Relaxed point defects in Ti6O (P-31c)

Each is one defect in a periodic cell, named by the atoms that it adds and removes. Nearby atoms may have rearranged, and its site needn't be the most stable one. Unless it was free, the lattice is the bulk crystal's, which may come from another functional.

One interstitial He atom (HeO2Ti12), relaxed in r2SCAN with the lattice free:
15
Lattice="-0.0024 -0.0024 9.5278 -5.142 -0.0054 -9.5266 2.5678 -4.4574 -9.5273" pbc="T T T"
Ti -0.853 -4.449 -13.131
Ti 0.851 -4.426 -10.687
Ti -1.69 -2.974 -10.688
Ti -3.395 -2.961 -8.444
O -2.572 -1.491 -7.208
He 0.001 -2.968 -6.104
Ti -1.831 -2.966 -5.918
Ti -4.219 -1.39 -5.916
Ti 1.691 -2.985 -3.608
Ti -0.862 -1.509 -3.609
O -0.006 -2.974 -2.394
Ti 0.836 -1.506 -1.166
Ti -0.896 -1.467 1.078
Ti -3.442 -0.055 1.078
Ti -1.667 -0.107 3.603
